Relaxed structures from a DFT study of the fcc Cu(111) / 4 atomic planes of rock-salt ZrN(001) / fcc Cu(111) junction

They can include metastable forms and reference structures, such as a clean host or a free molecule. Learned potentials proposed many of the starting structures, and made any amorphous part.

The stack (Cu150N32Zr32), relaxed in r2SCAN under constraints:
214
Lattice="9.1349 0 0 0.2338 9.1304 0 0 0 42" pbc="T T F"
Cu 7.662 0.351 6.5
Cu 0.978 0.96 6.5
Cu 3.43 1.569 6.5
Cu 5.881 2.177 6.5
Cu 8.333 2.786 6.5
Cu 1.65 3.395 6.5
Cu 4.101 4.003 6.5
Cu 6.553 4.612 6.5
Cu 9.004 5.221 6.5
Cu 2.321 5.829 6.5
Cu 4.773 6.438 6.5
Cu 7.224 7.047 6.5
Cu 0.541 7.656 6.5
Cu 2.992 8.264 6.5
Cu 5.444 8.873 6.5
Cu 3.812 0.159 8.561
Cu 6.264 0.768 8.561
Cu 8.715 1.377 8.561
Cu 2.032 1.985 8.561
Cu 4.483 2.594 8.561
Cu 6.935 3.203 8.561
Cu 0.252 3.811 8.561
Cu 2.703 4.42 8.561
Cu 5.155 5.029 8.561
Cu 7.606 5.637 8.561
Cu 0.923 6.246 8.561
Cu 3.375 6.855 8.561
Cu 5.826 7.464 8.561
Cu 8.278 8.072 8.561
Cu 1.594 8.681 8.561
Cu 2.41 0.577 10.608
Cu 4.868 1.165 10.621
Cu 7.317 1.787 10.599
Cu 0.637 2.395 10.608
Cu 3.083 3.007 10.613
Cu 5.533 3.612 10.603
Cu 7.991 4.217 10.608
Cu 1.287 4.838 10.622
Cu 3.751 5.44 10.603
Cu 6.204 6.048 10.612
Cu 8.638 6.653 10.643
Cu 1.972 7.269 10.599
Cu 4.419 7.881 10.608
Cu 6.871 8.465 10.643
Cu 9.331 9.096 10.596
Cu 7.696 0.37 12.634
Cu 5.915 2.198 12.645
Cu 6.603 4.628 12.635
Cu 2.351 5.855 12.644
Cu 4.799 6.479 12.635
Cu 0.568 7.682 12.634
Cu 1.019 0.992 12.663
Cu 3.476 1.594 12.67
Cu 8.39 2.801 12.653
Cu 1.683 3.433 12.671
Cu 4.137 4.031 12.661
Cu 8.998 5.239 12.729
Cu 3.017 8.313 12.653
Cu 5.469 8.86 12.727
Cu 7.204 7.021 12.785
Cu 7.004 3.239 14.643
Cu 5.25 5.11 14.605
Cu 3.424 6.912 14.643
Cu 6.307 0.805 14.679
Cu 8.758 1.39 14.718
Cu 2.087 2.028 14.715
Cu 0.972 6.277 14.678
Cu 8.3 8.083 14.651
Cu 1.62 8.712 14.719
Cu 3.835 0.222 14.788
Cu 4.553 2.658 14.758
Cu 0.326 3.821 14.789
Cu 2.78 4.477 14.759
Cu 7.689 5.628 15.147
Cu 5.831 7.534 15.142
Zr 5.401 0.827 17.338
Zr 7.758 3.082 17.323
Zr 0.967 5.371 17.337
Zr 5.507 5.361 17.306
Zr 3.287 7.671 17.321
Zr 7.886 7.684 17.338
Zr 0.849 0.823 17.36
Zr 3.171 3.085 17.362
N 3.131 0.802 17.528
N 7.698 0.824 17.541
N 0.888 3.105 17.528
N 5.456 3.093 17.534
N 3.235 5.37 17.533
N 7.802 5.392 17.494
N 1.027 7.667 17.54
N 5.594 7.654 17.494
N 0.841 0.816 19.628
N 5.406 0.81 19.614
N 3.177 3.091 19.627
N 7.747 3.099 19.611
N 0.952 5.377 19.614
N 5.522 5.377 19.601
N 3.302 7.66 19.61
N 7.866 7.662 19.61
Zr 3.125 0.807 19.731
Zr 7.69 0.817 19.737
Zr 0.893 3.099 19.73
Zr 5.464 3.097 19.734
Zr 3.24 5.378 19.734
Zr 7.802 5.379 19.715
Zr 1.02 7.659 19.736
Zr 5.581 7.655 19.715
Zr 0.844 0.819 22.02
Zr 5.396 0.816 22.014
Zr 3.175 3.089 22.02
Zr 7.755 3.093 22.015
Zr 0.957 5.366 22.014
Zr 5.524 5.377 22.011
Zr 3.297 7.669 22.014
Zr 7.862 7.659 22.01
N 3.12 0.813 22.143
N 7.686 0.809 22.128
N 0.898 3.094 22.143
N 5.466 3.098 22.129
N 3.242 5.38 22.128
N 7.807 5.377 22.112
N 1.01 7.656 22.127
N 5.58 7.66 22.112
N 0.827 0.804 24.231
N 5.394 0.822 24.216
N 3.186 3.1 24.237
N 7.754 3.086 24.216
N 0.963 5.366 24.216
N 5.532 5.385 24.206
N 3.29 7.668 24.215
N 7.856 7.653 24.206
Zr 7.68 0.803 24.381
Zr 5.472 3.102 24.387
Zr 3.245 5.387 24.385
Zr 7.799 5.387 24.408
Zr 1.006 7.651 24.38
Zr 5.587 7.652 24.406
Zr 3.129 0.801 24.465
Zr 0.887 3.103 24.466
Cu 0.439 0.438 26.798
Cu 3.496 3.417 26.761
Cu 5.314 1.598 26.931
Cu 7.762 2.259 26.936
Cu 1.722 5.281 26.926
Cu 2.445 7.711 26.944
Cu 9.105 7.12 27.037
Cu 7.341 8.93 27.039
Cu 2.863 1.002 27.147
Cu 1.064 2.846 27.148
Cu 5.957 4.049 27.052
Cu 8.413 4.683 27.09
Cu 4.189 5.861 27.054
Cu 6.648 6.49 27.053
Cu 4.887 8.3 27.087
Cu 8.183 0.839 29.019
Cu 1.042 8.162 29.021
Cu 5.708 0.229 29.091
Cu 1.464 1.432 29.123
Cu 3.941 2.073 29.055
Cu 6.385 2.64 29.059
Cu 8.808 3.267 29.12
Cu 2.169 3.89 29.053
Cu 4.583 4.471 29.079
Cu 7.028 5.086 29.11
Cu 0.371 5.704 29.09
Cu 2.797 6.319 29.061
Cu 5.259 6.901 29.109
Cu 7.717 7.526 29.107
Cu 3.486 8.726 29.12
Cu 1.85 0.023 31.149
Cu 4.303 0.642 31.136
Cu 6.769 1.241 31.124
Cu 0.068 1.851 31.149
Cu 2.529 2.467 31.127
Cu 4.983 3.067 31.132
Cu 7.42 3.677 31.149
Cu 0.75 4.287 31.135
Cu 3.192 4.903 31.133
Cu 5.641 5.5 31.149
Cu 8.098 6.109 31.147
Cu 1.412 6.736 31.125
Cu 3.864 7.325 31.149
Cu 6.313 7.939 31.147
Cu 8.776 8.556 31.117
Cu 0.451 0.438 33.189
Cu 2.903 1.047 33.189
Cu 5.354 1.656 33.189
Cu 7.806 2.265 33.189
Cu 1.123 2.873 33.189
Cu 3.574 3.482 33.189
Cu 6.026 4.091 33.189
Cu 8.477 4.699 33.189
Cu 1.794 5.308 33.189
Cu 4.246 5.917 33.189
Cu 6.697 6.525 33.189
Cu 9.149 7.134 33.189
Cu 2.465 7.743 33.189
Cu 4.917 8.352 33.189
Cu 7.368 8.96 33.189
Cu 5.737 0.247 35.25
Cu 8.188 0.855 35.25
Cu 1.505 1.464 35.25
Cu 3.956 2.073 35.25
Cu 6.408 2.681 35.25
Cu 8.859 3.29 35.25
Cu 2.176 3.899 35.25
Cu 4.628 4.507 35.25
Cu 7.079 5.116 35.25
Cu 0.396 5.725 35.25
Cu 2.847 6.333 35.25
Cu 5.299 6.942 35.25
Cu 7.751 7.551 35.25
Cu 1.067 8.16 35.25
Cu 3.519 8.768 35.25

The stack (Cu150N32Zr32), relaxed in r2SCAN under constraints:
214
Lattice="9.1349 0 0 0.2338 9.1304 0 0 0 42" pbc="T T F"
Cu 7.662 0.351 6.5
Cu 0.978 0.96 6.5
Cu 3.43 1.569 6.5
Cu 5.881 2.177 6.5
Cu 8.333 2.786 6.5
Cu 1.65 3.395 6.5
Cu 4.101 4.003 6.5
Cu 6.553 4.612 6.5
Cu 9.004 5.221 6.5
Cu 2.321 5.829 6.5
Cu 4.773 6.438 6.5
Cu 7.224 7.047 6.5
Cu 0.541 7.656 6.5
Cu 2.992 8.264 6.5
Cu 5.444 8.873 6.5
Cu 3.812 0.159 8.561
Cu 6.264 0.768 8.561
Cu 8.715 1.377 8.561
Cu 2.032 1.985 8.561
Cu 4.483 2.594 8.561
Cu 6.935 3.203 8.561
Cu 0.252 3.811 8.561
Cu 2.703 4.42 8.561
Cu 5.155 5.029 8.561
Cu 7.606 5.637 8.561
Cu 0.923 6.246 8.561
Cu 3.375 6.855 8.561
Cu 5.826 7.464 8.561
Cu 8.278 8.072 8.561
Cu 1.594 8.681 8.561
Cu 2.406 0.566 10.62
Cu 4.866 1.181 10.604
Cu 7.299 1.791 10.628
Cu 0.631 2.393 10.611
Cu 3.083 3.01 10.603
Cu 5.526 3.605 10.636
Cu 7.989 4.225 10.601
Cu 1.304 4.839 10.602
Cu 3.756 5.426 10.626
Cu 6.205 6.054 10.602
Cu 8.663 6.663 10.602
Cu 1.976 7.261 10.617
Cu 4.419 7.876 10.613
Cu 6.882 8.486 10.601
Cu 9.319 9.097 10.618
Cu 3.469 1.602 12.629
Cu 1.681 3.44 12.633
Cu 6.584 4.637 12.641
Cu 9.044 5.263 12.642
Cu 7.275 7.076 12.639
Cu 5.496 8.896 12.631
Cu 7.68 0.391 12.695
Cu 0.997 0.966 12.684
Cu 5.88 2.189 12.742
Cu 8.36 2.807 12.653
Cu 4.124 3.997 12.736
Cu 2.37 5.844 12.69
Cu 4.797 6.457 12.658
Cu 0.584 7.693 12.672
Cu 3.003 8.274 12.691
Cu 3.872 0.191 14.6
Cu 2.071 2.034 14.605
Cu 6.96 3.231 14.702
Cu 0.28 3.862 14.665
Cu 5.196 5.044 14.71
Cu 7.653 5.67 14.695
Cu 0.976 6.301 14.702
Cu 5.889 7.48 14.654
Cu 8.342 8.109 14.709
Cu 6.308 0.771 14.846
Cu 8.756 1.431 14.789
Cu 2.721 4.456 14.816
Cu 3.444 6.887 14.815
Cu 1.667 8.745 14.938
Cu 4.491 2.598 15.002
Zr 4.076 0.012 17.292
Zr 1.833 2.315 17.293
Zr 8.748 4.594 17.344
Zr 6.537 6.859 17.341
Zr 8.631 0.012 17.354
Zr 6.423 2.312 17.37
Zr 4.192 4.596 17.372
Zr 1.952 6.86 17.364
N 1.78 0.013 17.52
N 6.346 0.033 17.533
N 4.14 2.313 17.511
N 8.705 2.293 17.538
N 1.915 4.578 17.536
N 6.472 4.592 17.545
N 4.234 6.876 17.532
N 8.805 6.864 17.547
N 4.067 0.025 19.603
N 8.635 0.02 19.617
N 1.849 2.305 19.605
N 6.411 2.308 19.63
N 4.187 4.588 19.645
N 8.755 4.586 19.618
N 1.959 6.866 19.627
N 6.524 6.87 19.62
Zr 1.791 0.027 19.731
Zr 6.345 0.021 19.737
Zr 4.121 2.295 19.726
Zr 8.705 2.302 19.739
Zr 1.9 4.578 19.737
Zr 6.475 4.593 19.739
Zr 4.245 6.883 19.734
Zr 8.807 6.869 19.744
Zr 4.069 0.015 22.019
Zr 8.637 0.023 22.011
Zr 1.839 2.303 22.02
Zr 6.41 2.313 22.021
Zr 4.189 4.593 22.039
Zr 8.746 4.589 22.016
Zr 1.966 6.867 22.02
Zr 6.525 6.867 22.021
N 1.786 0.021 22.128
N 6.353 0.027 22.132
N 4.125 2.305 22.125
N 8.691 2.304 22.136
N 1.904 4.585 22.136
N 4.245 6.867 22.146
N 8.815 6.874 22.14
N 6.464 4.588 22.151
N 4.07 0.017 24.218
N 8.637 0.026 24.214
N 1.832 2.296 24.21
N 6.394 2.317 24.227
N 8.746 4.593 24.215
N 1.97 6.857 24.227
N 6.534 6.878 24.22
N 4.177 4.581 24.266
Zr 1.771 0.026 24.402
Zr 6.362 0.025 24.396
Zr 4.121 2.283 24.401
Zr 8.694 2.291 24.409
Zr 1.879 4.583 24.405
Zr 4.24 6.889 24.448
Zr 8.812 6.885 24.402
Zr 6.485 4.584 24.454
Cu 4.069 4.468 26.548
Cu 5.864 2.602 26.86
Cu 2.249 6.307 26.864
Cu 5.148 0.176 27.021
Cu 7.615 0.778 27.026
Cu 0.939 1.414 27.039
Cu 8.941 5.653 27.02
Cu 7.145 7.465 26.951
Cu 0.472 8.105 27.028
Cu 3.394 2.034 27.086
Cu 8.299 3.218 27.081
Cu 1.619 3.852 27.087
Cu 6.481 5.029 27.147
Cu 4.692 6.864 27.145
Cu 2.93 8.726 27.08
Cu 4.472 3.094 29
Cu 2.713 4.898 29
Cu 1.306 0.004 29.103
Cu 3.774 0.619 29.114
Cu 6.217 1.237 29.062
Cu 8.677 1.813 29.102
Cu 1.996 2.441 29.123
Cu 6.903 3.632 29.113
Cu 0.219 4.264 29.114
Cu 5.112 5.479 29.128
Cu 7.572 6.095 29.096
Cu 0.901 6.69 29.062
Cu 3.312 7.317 29.113
Cu 5.792 7.921 29.095
Cu 8.229 8.516 29.089
Cu 4.824 1.652 31.126
Cu 3.058 3.473 31.113
Cu 5.5 4.067 31.149
Cu 1.283 5.285 31.126
Cu 3.714 5.899 31.149
Cu 8.628 7.108 31.141
Cu 6.835 8.946 31.141
Cu 9.054 0.415 31.151
Cu 2.372 1.024 31.16
Cu 7.28 2.237 31.151
Cu 0.592 2.85 31.159
Cu 7.95 4.679 31.152
Cu 6.172 6.508 31.151
Cu 1.93 7.725 31.151
Cu 4.389 8.332 31.153
Cu 5.205 0.221 33.196
Cu 7.657 0.83 33.196
Cu 0.973 1.439 33.196
Cu 3.425 2.047 33.196
Cu 5.876 2.656 33.196
Cu 8.328 3.265 33.196
Cu 1.645 3.874 33.196
Cu 4.096 4.482 33.196
Cu 6.548 5.091 33.196
Cu 8.999 5.7 33.196
Cu 2.316 6.308 33.196
Cu 4.768 6.917 33.196
Cu 7.219 7.526 33.196
Cu 0.536 8.134 33.196
Cu 2.987 8.743 33.196
Cu 1.355 0.029 35.258
Cu 3.807 0.638 35.258
Cu 6.259 1.247 35.258
Cu 8.71 1.856 35.258
Cu 2.027 2.464 35.258
Cu 4.478 3.073 35.258
Cu 6.93 3.682 35.258
Cu 0.247 4.29 35.258
Cu 2.698 4.899 35.258
Cu 5.15 5.508 35.258
Cu 7.601 6.116 35.258
Cu 0.918 6.725 35.258
Cu 3.369 7.334 35.258
Cu 5.821 7.942 35.258
Cu 8.273 8.551 35.258

The stack (Cu150N32Zr32), relaxed in r2SCAN under constraints:
214
Lattice="9.1349 0 0 0.2338 9.1304 0 0 0 42" pbc="T T F"
Cu 5.478 0.095 6.5
Cu 7.93 0.704 6.5
Cu 1.246 1.313 6.5
Cu 3.698 1.921 6.5
Cu 6.149 2.53 6.5
Cu 8.601 3.139 6.5
Cu 1.918 3.747 6.5
Cu 4.369 4.356 6.5
Cu 6.821 4.965 6.5
Cu 9.272 5.573 6.5
Cu 2.589 6.182 6.5
Cu 5.04 6.791 6.5
Cu 7.492 7.4 6.5
Cu 0.809 8.008 6.5
Cu 3.26 8.617 6.5
Cu 4.08 0.512 8.561
Cu 6.531 1.121 8.561
Cu 8.983 1.729 8.561
Cu 2.3 2.338 8.561
Cu 4.751 2.947 8.561
Cu 7.203 3.555 8.561
Cu 0.519 4.164 8.561
Cu 2.971 4.773 8.561
Cu 5.423 5.381 8.561
Cu 7.874 5.99 8.561
Cu 1.191 6.599 8.561
Cu 3.642 7.208 8.561
Cu 6.094 7.816 8.561
Cu 8.545 8.425 8.561
Cu 1.862 9.034 8.561
Cu 0.226 0.316 10.605
Cu 2.686 0.925 10.603
Cu 5.128 1.533 10.616
Cu 7.577 2.138 10.614
Cu 0.903 2.749 10.604
Cu 3.336 3.363 10.623
Cu 5.8 3.963 10.613
Cu 8.254 4.577 10.607
Cu 1.556 5.18 10.637
Cu 4.023 5.793 10.604
Cu 6.472 6.407 10.603
Cu 8.923 6.995 10.635
Cu 2.244 7.623 10.599
Cu 4.696 8.234 10.603
Cu 7.149 8.825 10.621
Cu 1.3 1.334 12.638
Cu 8.647 3.162 12.632
Cu 6.852 5.005 12.633
Cu 2.618 6.206 12.641
Cu 5.072 6.837 12.639
Cu 0.84 8.028 12.643
Cu 3.306 8.652 12.647
Cu 5.526 0.122 12.677
Cu 7.951 0.72 12.666
Cu 3.729 1.962 12.681
Cu 6.167 2.541 12.685
Cu 1.919 3.772 12.725
Cu 4.393 4.372 12.661
Cu 7.528 7.397 12.714
Cu 9.272 5.563 12.759
Cu 9.048 1.75 14.627
Cu 7.262 3.604 14.598
Cu 5.453 5.435 14.635
Cu 4.141 0.558 14.704
Cu 3.004 4.809 14.72
Cu 1.217 6.612 14.686
Cu 3.674 7.248 14.693
Cu 8.596 8.448 14.73
Cu 1.916 9.051 14.687
Cu 2.358 2.353 14.775
Cu 4.811 3.007 14.839
Cu 6.126 7.865 14.754
Cu 6.605 1.17 14.857
Cu 0.556 4.153 15.006
Cu 7.878 6.02 14.96
Zr 0.419 1.426 17.319
Zr 7.314 3.719 17.288
Zr 5.085 6.015 17.319
Zr 4.969 1.429 17.374
Zr 2.758 3.721 17.365
Zr 0.538 6.019 17.367
Zr 2.873 8.288 17.36
Zr 7.434 8.29 17.36
N 2.682 1.445 17.536
N 7.251 1.439 17.53
N 0.469 3.734 17.514
N 5.037 3.711 17.532
N 2.822 6.004 17.547
N 7.391 6 17.523
N 0.585 8.298 17.545
N 5.154 8.276 17.542
N 0.409 1.443 19.622
N 4.975 1.437 19.63
N 2.752 3.722 19.627
N 7.322 3.721 19.606
N 0.531 6.007 19.622
N 5.098 6.003 19.613
N 2.87 8.29 19.632
N 7.438 8.288 19.62
Zr 2.689 1.441 19.737
Zr 7.264 1.447 19.737
Zr 0.462 3.721 19.728
Zr 5.044 3.724 19.739
Zr 2.819 6.004 19.745
Zr 7.377 5.996 19.735
Zr 0.586 8.294 19.744
Zr 5.154 8.281 19.741
Zr 0.419 1.44 22.031
Zr 4.972 1.437 22.025
Zr 2.754 3.714 22.025
Zr 7.327 3.721 22.023
Zr 0.529 5.999 22.018
Zr 5.096 6.012 22.02
Zr 2.875 8.295 22.027
Zr 7.43 8.289 22.018
N 7.265 1.441 22.135
N 0.472 3.719 22.135
N 5.041 3.725 22.134
N 2.812 6.003 22.142
N 7.38 6.004 22.13
N 0.585 8.285 22.138
N 2.695 1.44 22.154
N 5.152 8.29 22.151
N 0.414 1.428 24.239
N 4.98 1.451 24.235
N 2.765 3.718 24.233
N 7.334 3.721 24.222
N 0.53 5.994 24.216
N 5.095 6.016 24.219
N 2.859 8.289 24.238
N 7.428 8.292 24.217
Zr 7.263 1.442 24.395
Zr 0.462 3.734 24.437
Zr 5.048 3.733 24.389
Zr 2.814 6.001 24.4
Zr 7.381 6.003 24.404
Zr 0.577 8.275 24.39
Zr 2.697 1.443 24.475
Zr 5.166 8.277 24.453
Cu 0.318 0.88 26.833
Cu 2.362 8.158 26.814
Cu 5.196 2.026 26.872
Cu 3.401 3.875 26.889
Cu 7.003 0.223 27.02
Cu 7.65 2.677 27.015
Cu 1.646 5.724 27.032
Cu 4.117 6.308 27.004
Cu 0.961 3.292 27.128
Cu 5.865 4.474 27.066
Cu 8.326 5.112 27.072
Cu 6.567 6.916 27.076
Cu 9.024 7.551 27.068
Cu 4.787 8.734 27.137
Cu 2.749 1.442 27.163
Cu 8.082 1.259 29.049
Cu 2.715 6.77 29.047
Cu 0.966 8.596 29.013
Cu 3.153 0.035 29.131
Cu 5.616 0.671 29.092
Cu 1.36 1.875 29.131
Cu 3.846 2.5 29.068
Cu 6.275 3.075 29.085
Cu 8.709 3.701 29.125
Cu 2.059 4.317 29.094
Cu 4.48 4.918 29.083
Cu 6.937 5.513 29.117
Cu 0.267 6.138 29.119
Cu 5.169 7.332 29.126
Cu 7.623 7.963 29.117
Cu 4.209 1.076 31.145
Cu 6.67 1.674 31.141
Cu 2.432 2.898 31.146
Cu 4.879 3.506 31.145
Cu 3.093 5.344 31.141
Cu 1.32 7.171 31.129
Cu 8.685 8.985 31.129
Cu 1.753 0.46 31.158
Cu 9.105 2.287 31.16
Cu 7.323 4.111 31.16
Cu 0.648 4.72 31.157
Cu 5.546 5.934 31.16
Cu 7.997 6.545 31.162
Cu 3.768 7.762 31.16
Cu 6.218 8.377 31.156
Cu 7.038 0.265 33.201
Cu 0.354 0.874 33.201
Cu 2.806 1.482 33.201
Cu 5.257 2.091 33.201
Cu 7.709 2.7 33.201
Cu 1.026 3.308 33.201
Cu 3.477 3.917 33.201
Cu 5.929 4.526 33.201
Cu 8.38 5.134 33.201
Cu 1.697 5.743 33.201
Cu 4.149 6.352 33.201
Cu 6.6 6.96 33.201
Cu 9.052 7.569 33.201
Cu 2.368 8.178 33.201
Cu 4.82 8.787 33.201
Cu 3.188 0.073 35.262
Cu 5.64 0.682 35.262
Cu 8.091 1.29 35.262
Cu 1.408 1.899 35.262
Cu 3.859 2.508 35.262
Cu 6.311 3.116 35.262
Cu 8.762 3.725 35.262
Cu 2.079 4.334 35.262
Cu 4.531 4.942 35.262
Cu 6.982 5.551 35.262
Cu 0.299 6.16 35.262
Cu 2.75 6.768 35.262
Cu 5.202 7.377 35.262
Cu 7.654 7.986 35.262
Cu 0.97 8.595 35.262

The stack (Cu149N32Zr32), relaxed in r2SCAN under constraints:
213
Lattice="9.1349 0 0 0.2338 9.1304 0 0 0 42" pbc="T T F"
Cu 7.662 0.351 6.5
Cu 0.978 0.96 6.5
Cu 3.43 1.569 6.5
Cu 5.881 2.177 6.5
Cu 8.333 2.786 6.5
Cu 1.65 3.395 6.5
Cu 4.101 4.003 6.5
Cu 6.553 4.612 6.5
Cu 9.004 5.221 6.5
Cu 2.321 5.829 6.5
Cu 4.773 6.438 6.5
Cu 7.224 7.047 6.5
Cu 0.541 7.656 6.5
Cu 2.992 8.264 6.5
Cu 5.444 8.873 6.5
Cu 3.812 0.159 8.561
Cu 6.264 0.768 8.561
Cu 8.715 1.377 8.561
Cu 2.032 1.985 8.561
Cu 4.483 2.594 8.561
Cu 6.935 3.203 8.561
Cu 0.252 3.811 8.561
Cu 2.703 4.42 8.561
Cu 5.155 5.029 8.561
Cu 7.606 5.637 8.561
Cu 0.923 6.246 8.561
Cu 3.375 6.855 8.561
Cu 5.826 7.464 8.561
Cu 8.278 8.072 8.561
Cu 1.594 8.681 8.561
Cu 4.845 1.189 10.6
Cu 7.307 1.798 10.602
Cu 3.078 3.003 10.603
Cu 5.531 3.626 10.597
Cu 7.995 4.207 10.611
Cu 1.31 4.816 10.598
Cu 3.765 5.439 10.597
Cu 6.212 6.059 10.599
Cu 8.665 6.661 10.599
Cu 1.981 7.261 10.601
Cu 4.406 7.887 10.612
Cu 6.879 8.494 10.6
Cu 9.338 9.104 10.62
Cu 2.377 0.571 10.677
Cu 0.629 2.365 10.675
Cu 7.724 0.417 12.624
Cu 5.898 2.231 12.628
Cu 4.132 4.029 12.649
Cu 6.601 4.646 12.642
Cu 9.044 5.24 12.619
Cu 2.381 5.84 12.627
Cu 4.812 6.481 12.644
Cu 7.273 7.089 12.64
Cu 0.611 7.71 12.622
Cu 5.469 8.907 12.618
Cu 3.421 1.605 12.675
Cu 8.367 2.767 12.725
Cu 1.69 3.381 12.674
Cu 2.975 8.292 12.728
Cu 1.015 0.991 13.224
Cu 3.833 0.182 14.643
Cu 6.28 0.815 14.596
Cu 0.284 3.824 14.647
Cu 0.979 6.256 14.594
Cu 8.382 8.167 14.567
Cu 4.506 2.627 14.687
Cu 2.744 4.433 14.683
Cu 5.199 5.064 14.677
Cu 7.669 5.706 14.725
Cu 5.904 7.516 14.724
Cu 6.945 3.273 14.752
Cu 3.452 6.854 14.758
Cu 8.626 1.452 15.245
Cu 1.672 8.587 15.247
Zr 6.127 1.563 17.245
Zr 8.574 8.365 17.24
Zr 1.619 1.59 17.264
Zr 3.95 3.86 17.31
Zr 8.476 3.852 17.274
Zr 1.707 6.091 17.25
Zr 6.254 6.101 17.293
Zr 4.058 8.382 17.272
N 8.441 1.54 17.398
N 3.859 1.564 17.423
N 1.654 3.828 17.425
N 1.749 8.408 17.398
N 6.215 3.822 17.462
N 3.971 6.125 17.46
N 8.54 6.11 17.466
N 6.316 8.389 17.466
N 6.15 1.55 19.534
N 1.58 1.55 19.5
N 8.493 3.827 19.535
N 1.696 6.116 19.538
N 6.26 6.109 19.545
N 4.033 8.399 19.533
N 8.607 8.397 19.526
Zr 8.431 1.544 19.622
N 3.926 3.836 19.568
Zr 1.752 8.398 19.622
Zr 3.871 1.549 19.652
Zr 1.64 3.836 19.653
Zr 6.211 3.828 19.665
Zr 3.978 6.122 19.664
Zr 8.547 6.114 19.665
Zr 6.321 8.397 19.665
Zr 1.584 1.554 21.926
Zr 6.138 1.553 21.936
Zr 3.918 3.83 21.948
Zr 8.492 3.833 21.93
Zr 1.699 6.102 21.938
Zr 6.265 6.113 21.932
Zr 4.04 8.398 21.928
Zr 8.605 8.392 21.93
N 8.428 1.544 22.018
N 1.753 8.394 22.019
N 3.859 1.547 22.056
N 1.637 3.826 22.057
N 6.204 3.83 22.061
N 3.981 6.114 22.061
N 8.553 6.116 22.056
N 6.326 8.402 22.053
N 1.564 1.535 24.12
N 6.137 1.562 24.14
N 8.488 3.824 24.129
N 1.708 6.101 24.145
N 6.274 6.121 24.131
N 4.033 8.396 24.128
N 8.611 8.396 24.133
N 3.918 3.831 24.176
Zr 3.864 1.527 24.345
Zr 8.426 1.534 24.3
Zr 1.619 3.826 24.348
Zr 6.222 3.832 24.339
Zr 3.986 6.134 24.339
Zr 8.545 6.126 24.319
Zr 1.744 8.396 24.304
Zr 6.333 8.396 24.312
Cu 3.948 3.907 26.452
Cu 2.146 5.783 26.746
Cu 5.764 2.075 26.794
Cu 7.533 0.272 26.938
Cu 0.86 0.911 26.883
Cu 8.207 2.719 26.937
Cu 7.063 6.958 26.938
Cu 0.389 7.6 26.929
Cu 3.305 1.504 27.031
Cu 1.52 3.339 27.035
Cu 6.379 4.513 27.025
Cu 8.844 5.154 26.986
Cu 4.598 6.328 27.031
Cu 2.853 8.204 26.952
Cu 5.305 8.78 26.976
Cu 4.383 2.576 28.933
Cu 2.625 4.389 28.923
Cu 3.684 0.096 29.034
Cu 6.135 0.719 28.991
Cu 8.599 1.308 28.985
Cu 1.905 1.924 29.04
Cu 6.819 3.119 29.004
Cu 0.123 3.748 29.035
Cu 5.026 4.962 29.032
Cu 7.473 5.572 29.025
Cu 0.815 6.184 28.982
Cu 3.226 6.804 29.008
Cu 5.694 7.395 29.022
Cu 8.147 8.006 29.013
Cu 1.458 8.631 28.988
Cu 4.737 1.135 31.044
Cu 2.969 2.96 31.03
Cu 1.193 4.772 31.041
Cu 2.285 0.511 31.073
Cu 7.199 1.725 31.055
Cu 0.505 2.336 31.072
Cu 5.418 3.552 31.057
Cu 7.862 4.162 31.069
Cu 3.628 5.388 31.057
Cu 6.082 5.991 31.071
Cu 8.539 6.594 31.057
Cu 1.845 7.217 31.056
Cu 4.299 7.817 31.069
Cu 6.748 8.429 31.059
Cu 9.205 9.037 31.053
Cu 7.571 0.317 33.109
Cu 0.887 0.925 33.109
Cu 3.339 1.534 33.109
Cu 5.791 2.143 33.109
Cu 8.242 2.751 33.109
Cu 1.559 3.36 33.109
Cu 4.01 3.969 33.109
Cu 6.462 4.577 33.109
Cu 8.913 5.186 33.109
Cu 2.23 5.795 33.109
Cu 4.682 6.404 33.109
Cu 7.133 7.012 33.109
Cu 0.45 7.621 33.109
Cu 2.901 8.23 33.109
Cu 5.353 8.838 33.109
Cu 3.721 0.125 35.17
Cu 6.173 0.733 35.17
Cu 8.624 1.342 35.17
Cu 1.941 1.951 35.17
Cu 4.392 2.559 35.17
Cu 6.844 3.168 35.17
Cu 0.161 3.777 35.17
Cu 2.612 4.386 35.17
Cu 5.064 4.994 35.17
Cu 7.515 5.603 35.17
Cu 0.832 6.212 35.17
Cu 3.284 6.82 35.17
Cu 5.735 7.429 35.17
Cu 8.187 8.038 35.17
Cu 1.503 8.646 35.17
